Relaxed structures from a DFT study of gaseous MnOBr; name: bromooxomanganese

They can include metastable forms and fragments. An ion may have rearranged or come apart. Learned potentials proposed many of the starting structures.

The neutral form of MnOBr (1 Br, 1 Mn and 1 O atoms, quintet), relaxed in ωB97X-D3(BJ):
3
pbc="F F F"
Mn 0.171 -0.015 0.063
O 1.835 -0.169 0.673
Br -2.006 0.184 -0.736

The cation of MnOBr (1 Br, 1 Mn and 1 O atoms, charge +1, sextet), relaxed in ωB97X-D3(BJ):
3
pbc="F F F"
Mn 0.422 1.101 0.639
O 0.261 -0.714 0.449
Br -0.683 -0.387 -1.088

The anion of MnOBr (1 Br, 1 Mn and 1 O atoms, charge -1, sextet), relaxed in ωB97X-D3(BJ):
3
pbc="F F F"
Mn 0.085 -0.236 0.058
O 0.637 -1.788 0.452
Br -0.721 2.024 -0.511
